Relaxed structures: CaNi3O4

One point defect at a time was put into CaNi3O4: O vacancy; Ca vacancy; Ni vacancy. The perfect cell has 32 atoms. Its lattice was held, and the atoms relaxed.

CaNi3O4 (Pm-3n), relaxed in SG4 (VASP):
{"group": "Pm-3n", "cell": {"a": 5.384}, "sites": [["Ca", "2a", 0, 0, 0], ["Ni", "6c", 0, 0.5, 0.25], ["O", "8e", 0.25, 0.25, 0.25]]}

CaNi3O4 (Pm-3n), relaxed in r2SCAN+rVV10 (our DFT code):
{"group": "Pm-3n", "cell": {"a": 5.38}, "sites": [["Ca", "2a", 0, 0, 0], ["Ni", "6c", 0, 0.5, 0.25], ["O", "8e", 0.25, 0.25, 0.25]]}

A neutral O vacancy in CaNi3O4 (Pm-3n), 32-atom cell, relaxed in r2SCAN (our DFT code):
{"group": "R32", "cell": {"a": 7.633, "c": 18.696}, "sites": [["Ca", "6c", 0, 0, 0.1272], ["Ca", "6c", 0, 0, 0.3754], ["Ni", "9d", 0, 0.2483, 0], ["Ni", "9e", 0, 0.2508, 0.5], ["Ni", "18f", 0.0056, 0.7513, 0.7487], ["O", "3b", 0, 0, 0.5], ["O", "6c", 0, 0, 0.2507], ["O", "9d", 0, 0.5062, 0], ["O", "9e", 0, 0.4989, 0.5], ["O", "18f", 0.0057, 0.502, 0.7494]]}

A neutral O vacancy in CaNi3O4 (Pm-3n), 32-atom cell, relaxed in PBEsol (our DFT code):
{"group": "R32", "cell": {"a": 7.601, "c": 18.618}, "sites": [["Ca", "6c", 0, 0, 0.1272], ["Ca", "6c", 0, 0, 0.3754], ["Ni", "9d", 0, 0.2489, 0], ["Ni", "9e", 0, 0.2507, 0.5], ["Ni", "18f", 0.0058, 0.7513, 0.7487], ["O", "3b", 0, 0, 0.5], ["O", "6c", 0, 0, 0.2506], ["O", "9d", 0, 0.5065, 0], ["O", "9e", 0, 0.499, 0.5], ["O", "18f", 0.0062, 0.5017, 0.7492]]}

A neutral O vacancy in CaNi3O4 (Pm-3n), 32-atom cell, relaxed in SG4 (VASP):
{"group": "R32", "cell": {"a": 7.614, "c": 18.65}, "sites": [["Ca", "6c", 0, 0, 0.1271], ["Ca", "6c", 0, 0, 0.3754], ["Ni", "9d", 0, 0.2486, 0], ["Ni", "9e", 0, 0.2507, 0.5], ["Ni", "18f", 0.0056, 0.7513, 0.7487], ["O", "3b", 0, 0, 0.5], ["O", "6c", 0, 0, 0.2506], ["O", "9d", 0, 0.5061, 0], ["O", "9e", 0, 0.499, 0.5], ["O", "18f", 0.0059, 0.5017, 0.7492]]}

A neutral O vacancy in CaNi3O4 (Pm-3n), 32-atom cell, relaxed in r2SCAN+rVV10 (our DFT code):
{"group": "R32", "cell": {"a": 7.609, "c": 18.638}, "sites": [["Ca", "6c", 0, 0, 0.1246], ["Ca", "6c", 0, 0, 0.373], ["Ni", "9d", 0, 0.2508, 0], ["Ni", "9e", 0, 0.247, 0.5], ["Ni", "18f", 0.0053, 0.7513, 0.2487], ["O", "3a", 0, 0, 0], ["O", "6c", 0, 0, 0.2493], ["O", "9d", 0, 0.499, 0], ["O", "9e", 0, 0.5054, 0.5], ["O", "18f", 0.0055, 0.5021, 0.2494]]}

A neutral Ca vacancy in CaNi3O4 (Pm-3n), 32-atom cell, spin-polarized, relaxed in r2SCAN (our DFT code):
{"group": "Fm-3", "cell": {"a": 10.794}, "sites": [["Ca", "4b", 0, 0, 0.5], ["Ca", "8c", 0.25, 0.25, 0.25], ["Ni", "48h", 0, 0.2453, 0.1212], ["O", "32f", 0.1249, 0.1249, 0.3751], ["O", "32f", 0.1258, 0.1258, 0.1258]]}

A neutral Ca vacancy in CaNi3O4 (Pm-3n), 32-atom cell, spin-polarized, relaxed in PBEsol (our DFT code) (doubtful):
{"group": "Fm-3", "cell": {"a": 10.749}, "sites": [["Ca", "4b", 0, 0, 0.5], ["Ca", "8c", 0.25, 0.25, 0.25], ["Ni", "48h", 0, 0.2452, 0.1211], ["O", "32f", 0.1249, 0.1249, 0.3751], ["O", "32f", 0.1257, 0.1257, 0.1257]]}

A neutral Ca vacancy in CaNi3O4 (Pm-3n), 32-atom cell, spin-polarized, relaxed in r2SCAN+rVV10 (our DFT code):
{"group": "Fm-3", "cell": {"a": 10.761}, "sites": [["Ca", "4b", 0, 0, 0.5], ["Ca", "8c", 0.25, 0.25, 0.25], ["Ni", "48h", 0, 0.2454, 0.1212], ["O", "32f", 0.1249, 0.1249, 0.3751], ["O", "32f", 0.1256, 0.1256, 0.1256]]}

A neutral Ni vacancy in CaNi3O4 (Pm-3n), 32-atom cell, spin-polarized, relaxed in r2SCAN (our DFT code):
{"group": "I-42m", "cell": {"a": 7.633, "c": 10.794}, "sites": [["Ca", "8i", 0.2418, 0.2418, 0.1214], ["Ni", "2b", 0, 0, 0.5], ["Ni", "4e", 0, 0, 0.2543], ["Ni", "16j", 0.1185, 0.3782, 0.3767], ["O", "8f", 0, 0.2697, 0], ["O", "8g", 0, 0.2529, 0.5], ["O", "16j", 0.0019, 0.249, 0.7492]]}

A neutral Ni vacancy in CaNi3O4 (Pm-3n), 32-atom cell, spin-polarized, relaxed in PBEsol (our DFT code) (doubtful):
{"group": "I-42m", "cell": {"a": 7.601, "c": 10.749}, "sites": [["Ca", "8i", 0.2423, 0.2423, 0.1215], ["Ni", "2b", 0, 0, 0.5], ["Ni", "4e", 0, 0, 0.252], ["Ni", "16j", 0.1186, 0.3769, 0.376], ["O", "8f", 0, 0.2714, 0], ["O", "8g", 0, 0.2473, 0.5], ["O", "16j", 0.0026, 0.2492, 0.7497]]}

A neutral Ni vacancy in CaNi3O4 (Pm-3n), 32-atom cell, spin-polarized, relaxed in r2SCAN+rVV10 (our DFT code):
{"group": "I-42m", "cell": {"a": 7.609, "c": 10.761}, "sites": [["Ca", "8i", 0.242, 0.242, 0.1215], ["Ni", "2b", 0, 0, 0.5], ["Ni", "4e", 0, 0, 0.2541], ["Ni", "16j", 0.119, 0.3781, 0.3767], ["O", "8f", 0, 0.2686, 0], ["O", "8g", 0, 0.2527, 0.5], ["O", "16j", 0.002, 0.249, 0.7492]]}
